Relaxed surfaces of TlPSeS2 (Immm)

Miller indices refer to the conventional cell with roughly a = 7.3 Å, b = 8.4 Å, c = 9.4 Å. A slab's termination, or an adsorbate's site, needn't be the most stable one. Unless it was free, the lattice is the bulk crystal's, which may come from another functional.

A (011) slab (6 P, 12 S, 6 Se and 6 Tl atoms), relaxed in r2SCAN+rVV10:
30
Lattice="6.9345 0 0 -3.4673 6.0722 0 0 0 29.7469" pbc="T T F"
S -1.768 4.551 7.255
S 1.768 4.551 7.255
Se 3.467 1.488 7.554
Tl 0 1.148 7.789
P 3.467 3.767 7.868
P 3.467 1.341 9.852
Se 3.467 3.586 10.192
Tl 0 3.796 10.256
S 1.791 0.516 10.533
S 5.143 0.516 10.533
S -1.684 3.518 13.204
S 1.684 3.518 13.204
Tl 3.467 0.284 13.479
Se 0 0.443 13.575
P 0 2.719 13.869
P 0 0.31 15.878
Se 0 2.586 16.172
Tl 3.467 2.744 16.267
S -1.783 5.583 16.543
S 1.783 5.583 16.543
S 1.791 2.512 19.214
S 5.143 2.512 19.214
Tl 3.467 5.305 19.491
Se 0 5.515 19.555
P 3.467 1.688 19.894
P 0 5.333 21.878
Tl 0 1.881 21.958
Se 3.467 1.54 22.193
S -1.699 4.549 22.492
S 1.699 4.549 22.492

A (010) slab (6 P, 12 S, 6 Se and 6 Tl atoms), relaxed in r2SCAN+rVV10:
30
Lattice="6.9345 0 0 0 9.2772 0 0 0 26.3427" pbc="T T F"
Tl 0 0 7.529
Se 0 4.639 7.576
S 1.672 1.997 9.244
S 5.263 1.997 9.244
P 0 3.067 9.241
P 0 6.21 9.241
S 1.672 7.28 9.244
S 5.263 7.28 9.244
Se 0 4.639 10.922
Tl 3.467 4.639 11.005
Tl 0 0 11.378
Se 3.467 0 11.491
P 3.467 1.574 13.171
S 1.784 2.615 13.171
S 5.151 2.615 13.171
S 1.784 6.662 13.171
S 5.151 6.662 13.171
P 3.467 7.704 13.171
Se 3.467 0 14.851
Tl 0 0 14.965
Tl 3.467 4.639 15.338
Se 0 4.639 15.42
S 1.672 1.997 17.099
S 5.263 1.997 17.099
P 0 3.067 17.101
P 0 6.21 17.101
S 1.672 7.28 17.099
S 5.263 7.28 17.099
Tl 0 0 18.813
Se 0 4.639 18.767
